Relaxed structures: P4/nmm ZrS(001) on R-3m RbLuSe2(0001)

9 cells of ZrS(001) on 8 of RbLuSe2(0001), with [120] along [11-20]; the film is strained by +3.9% and −3.0% in the plane and −0.1% along its normal. The learned potential PET-MAD placed the film on the substrate, for up to three pairs of terminations. DFT then relaxed up to 6 Å on each side of the interface, with the rest of the substrate held and the rest of the film rigid, and the same atoms of each slab alone.

The interface (24 Lu, 24 Rb, 54 S, 48 Se and 54 Zr atoms), relaxed in r2SCAN+rVV10:
204
Lattice="4.111 -7.1204 0 14.3884 3.5602 0 0 0 53.76" pbc="T T F"
Rb 6.142 -3.575 6.508
Rb 14.364 -3.575 6.508
Rb 4.087 -0.015 6.508
Rb 12.308 -0.015 6.508
Se 4.092 -4.754 8.64
Se 12.314 -4.754 8.64
Se 8.234 -4.737 8.637
Se 2.037 -1.194 8.64
Se 6.178 -1.177 8.637
Se 10.258 -1.193 8.64
Se 14.4 -1.177 8.637
Se 12.345 2.383 8.637
Lu 6.144 -5.943 10.18
Lu 4.088 -2.383 10.18
Lu 8.234 -2.365 10.173
Lu 12.31 -2.383 10.18
Lu 16.456 -2.365 10.173
Lu 6.179 1.195 10.173
Lu 10.255 1.177 10.18
Lu 14.401 1.195 10.173
Se 6.17 -3.555 11.721
Se 10.271 -3.561 11.726
Se 14.391 -3.555 11.721
Se 4.114 0.005 11.721
Se 8.216 -0.001 11.726
Se 12.336 0.005 11.721
Se 16.438 -0.001 11.726
Se 14.382 3.559 11.726
Rb 4.111 -4.747 14.082
Rb 8.222 -4.747 14.082
Rb 12.333 -4.747 14.082
Rb 2.055 -1.187 14.082
Rb 6.166 -1.187 14.082
Rb 10.277 -1.187 14.082
Rb 14.388 -1.187 14.082
Rb 12.333 2.373 14.082
Se 6.166 -5.934 16.502
Se 4.111 -2.373 16.502
Se 8.222 -2.373 16.502
Se 12.333 -2.373 16.502
Se 16.444 -2.374 16.502
Se 6.166 1.187 16.502
Se 10.277 1.187 16.502
Se 14.388 1.187 16.502
Lu 2.055 -3.56 18.027
Lu 6.166 -3.56 18.027
Lu 10.277 -3.56 18.027
Lu 14.388 -3.56 18.027
Lu 0 0 18.027
Lu 4.111 0 18.027
Lu 8.222 0 18.027
Lu 12.333 0 18.027
Se 4.111 -4.747 19.552
Se 8.222 -4.747 19.552
Se 12.333 -4.747 19.552
Se 2.055 -1.187 19.552
Se 6.166 -1.187 19.552
Se 10.277 -1.187 19.552
Se 14.388 -1.187 19.552
Se 12.333 2.373 19.552
Rb 6.166 -5.934 21.971
Rb 4.111 -2.373 21.971
Rb 8.222 -2.373 21.971
Rb 12.333 -2.373 21.971
Rb 16.444 -2.374 21.971
Rb 6.166 1.187 21.971
Rb 10.277 1.187 21.971
Rb 14.388 1.187 21.971
Se 2.06 -3.561 24.367
Se 6.166 -3.565 24.38
Se 10.282 -3.561 24.368
Se 14.388 -3.565 24.381
Se 0.005 -0.001 24.367
Se 4.109 -0.005 24.381
Se 8.227 -0.001 24.369
Se 12.33 -0.005 24.38
Lu 4.091 -4.761 25.905
Lu 12.315 -4.76 25.907
Lu 8.24 -4.74 25.909
Lu 2.036 -1.202 25.907
Lu 6.184 -1.18 25.91
Lu 10.256 -1.203 25.908
Lu 14.405 -1.179 25.909
Lu 12.352 2.379 25.908
Se 6.146 -5.947 27.401
Se 4.093 -2.391 27.399
Se 8.229 -2.373 27.424
Se 12.312 -2.383 27.402
Se 16.456 -2.37 27.418
Se 6.182 1.193 27.416
Se 10.261 1.167 27.4
Se 14.4 1.191 27.418
Rb 14.379 -3.572 29.548
Rb 4.107 -0.004 29.547
Rb 6.152 -3.574 29.579
Rb 12.329 0 29.578
S 7.666 -5.434 32.543
S 3.804 -1.865 32.542
S 7.437 -1.886 32.548
S 11.111 -1.862 32.546
S 7.217 1.686 32.549
S 10.876 1.692 32.535
S 14.517 1.678 32.549
S 4.028 -5.425 32.55
S 14.743 -1.878 32.555
Zr 5.723 -3.653 33.331
Zr 9.394 -3.651 33.28
Zr 13.023 -3.656 33.313
Zr 16.709 -3.649 33.294
Zr 1.837 -0.1 33.294
Zr 5.524 -0.094 33.313
Zr 9.152 -0.095 33.279
Zr 12.816 -0.091 33.331
Zr 16.468 -0.091 33.278
Zr 4.024 -5.434 35.296
Zr 7.675 -5.434 35.289
Zr 3.793 -1.873 35.29
Zr 7.45 -1.877 35.294
Zr 11.103 -1.874 35.294
Zr 14.758 -1.876 35.294
Zr 7.22 1.686 35.295
Zr 10.877 1.684 35.286
Zr 14.529 1.685 35.295
S 5.737 -3.654 35.925
S 9.389 -3.656 35.899
S 13.047 -3.656 35.913
S 16.697 -3.655 35.904
S 1.854 -0.095 35.904
S 5.505 -0.094 35.913
S 9.163 -0.094 35.899
S 12.816 -0.096 35.925
S 16.471 -0.095 35.9
S 4.023 -5.433 38.125
S 7.677 -5.433 38.125
S 3.795 -1.872 38.125
S 7.449 -1.872 38.125
S 11.103 -1.872 38.125
S 14.757 -1.872 38.125
S 7.221 1.688 38.125
S 10.875 1.688 38.125
S 14.529 1.688 38.125
Zr 5.736 -3.652 38.746
Zr 9.39 -3.652 38.746
Zr 13.044 -3.652 38.746
Zr 16.699 -3.652 38.746
Zr 1.854 -0.092 38.746
Zr 5.508 -0.092 38.746
Zr 9.162 -0.092 38.746
Zr 12.816 -0.092 38.746
Zr 16.47 -0.092 38.746
Zr 4.023 -5.433 40.811
Zr 7.677 -5.433 40.811
Zr 3.795 -1.872 40.811
Zr 7.449 -1.872 40.811
Zr 11.103 -1.872 40.811
Zr 14.757 -1.872 40.811
Zr 7.221 1.688 40.811
Zr 10.875 1.688 40.811
Zr 14.529 1.688 40.811
S 5.736 -3.652 41.432
S 9.39 -3.652 41.432
S 13.044 -3.652 41.432
S 16.699 -3.652 41.432
S 1.854 -0.092 41.432
S 5.508 -0.092 41.432
S 9.162 -0.092 41.432
S 12.816 -0.092 41.432
S 16.47 -0.092 41.432
S 4.026 -5.443 43.745
S 7.68 -5.443 43.745
S 3.798 -1.883 43.745
S 7.452 -1.883 43.745
S 11.106 -1.883 43.745
S 14.76 -1.883 43.745
S 7.224 1.677 43.745
S 10.878 1.677 43.745
S 14.532 1.677 43.745
Zr 5.738 -3.663 44.454
Zr 9.392 -3.663 44.454
Zr 13.047 -3.663 44.454
Zr 16.701 -3.663 44.454
Zr 1.856 -0.103 44.454
Zr 5.51 -0.103 44.454
Zr 9.164 -0.103 44.454
Zr 12.818 -0.102 44.454
Zr 16.472 -0.102 44.454
Zr 4.018 -5.44 46.39
Zr 7.673 -5.44 46.39
Zr 3.79 -1.88 46.39
Zr 7.444 -1.88 46.39
Zr 11.098 -1.88 46.39
Zr 14.752 -1.88 46.39
Zr 7.216 1.68 46.39
Zr 10.87 1.68 46.39
Zr 14.524 1.68 46.39
S 5.729 -3.658 47.12
S 9.383 -3.658 47.12
S 13.037 -3.658 47.12
S 16.692 -3.658 47.12
S 1.846 -0.098 47.12
S 5.501 -0.098 47.12
S 9.155 -0.098 47.12
S 12.809 -0.098 47.12
S 16.463 -0.098 47.12

The strained slab of P4/nmm ZrS(001) alone (54 S and 54 Zr atoms), relaxed in r2SCAN+rVV10:
108
Lattice="4.111 -7.1204 0 14.3884 3.5602 0 0 0 28" pbc="T T F"
S 4.022 -5.438 6.773
S 7.676 -5.438 6.773
S 3.793 -1.878 6.773
S 7.448 -1.878 6.773
S 11.102 -1.878 6.773
S 14.756 -1.878 6.773
S 7.219 1.682 6.773
S 10.873 1.682 6.773
S 14.528 1.682 6.773
Zr 5.734 -3.658 7.496
Zr 9.389 -3.658 7.496
Zr 13.043 -3.658 7.496
Zr 16.697 -3.658 7.496
Zr 1.852 -0.098 7.496
Zr 5.506 -0.098 7.496
Zr 9.16 -0.098 7.496
Zr 12.814 -0.098 7.496
Zr 16.469 -0.098 7.496
Zr 4.023 -5.437 9.504
Zr 7.677 -5.437 9.504
Zr 3.795 -1.877 9.504
Zr 7.449 -1.877 9.504
Zr 11.103 -1.877 9.504
Zr 14.757 -1.877 9.504
Zr 7.221 1.683 9.504
Zr 10.875 1.683 9.504
Zr 14.529 1.683 9.504
S 5.736 -3.657 10.113
S 9.39 -3.657 10.113
S 13.044 -3.657 10.113
S 16.698 -3.657 10.113
S 1.853 -0.097 10.113
S 5.508 -0.097 10.113
S 9.162 -0.097 10.113
S 12.816 -0.097 10.113
S 16.47 -0.097 10.113
S 4.027 -5.433 12.349
S 7.681 -5.433 12.349
S 3.799 -1.873 12.349
S 7.453 -1.873 12.349
S 11.107 -1.873 12.349
S 14.761 -1.873 12.349
S 7.225 1.687 12.349
S 10.879 1.687 12.349
S 14.533 1.687 12.349
Zr 5.74 -3.653 12.97
Zr 9.394 -3.653 12.97
Zr 13.048 -3.653 12.97
Zr 16.703 -3.653 12.97
Zr 1.857 -0.093 12.97
Zr 5.512 -0.093 12.97
Zr 9.166 -0.093 12.97
Zr 12.82 -0.093 12.97
Zr 16.474 -0.093 12.97
Zr 4.027 -5.433 15.035
Zr 7.681 -5.433 15.035
Zr 3.799 -1.873 15.035
Zr 7.453 -1.873 15.035
Zr 11.107 -1.873 15.035
Zr 14.761 -1.873 15.035
Zr 7.225 1.687 15.035
Zr 10.879 1.687 15.035
Zr 14.533 1.687 15.035
S 5.74 -3.653 15.656
S 9.394 -3.653 15.656
S 13.048 -3.653 15.656
S 16.703 -3.653 15.656
S 1.857 -0.093 15.656
S 5.512 -0.093 15.656
S 9.166 -0.093 15.656
S 12.82 -0.093 15.656
S 16.474 -0.093 15.656
S 4.03 -5.444 17.968
S 7.684 -5.444 17.968
S 3.802 -1.884 17.968
S 7.456 -1.884 17.968
S 11.11 -1.884 17.968
S 14.764 -1.884 17.968
S 7.228 1.676 17.968
S 10.882 1.676 17.968
S 14.536 1.676 17.968
Zr 5.742 -3.663 18.678
Zr 9.396 -3.664 18.678
Zr 13.05 -3.663 18.678
Zr 16.705 -3.663 18.678
Zr 1.859 -0.103 18.678
Zr 5.514 -0.103 18.678
Zr 9.168 -0.103 18.678
Zr 12.822 -0.103 18.678
Zr 16.476 -0.103 18.678
Zr 4.022 -5.441 20.614
Zr 7.676 -5.441 20.614
Zr 3.794 -1.881 20.614
Zr 7.448 -1.881 20.614
Zr 11.102 -1.881 20.614
Zr 14.756 -1.881 20.614
Zr 7.22 1.68 20.614
Zr 10.874 1.68 20.614
Zr 14.528 1.68 20.614
S 5.733 -3.659 21.343
S 9.387 -3.659 21.343
S 13.041 -3.659 21.343
S 16.695 -3.659 21.343
S 1.85 -0.099 21.343
S 5.505 -0.099 21.343
S 9.159 -0.099 21.343
S 12.813 -0.099 21.343
S 16.467 -0.099 21.343
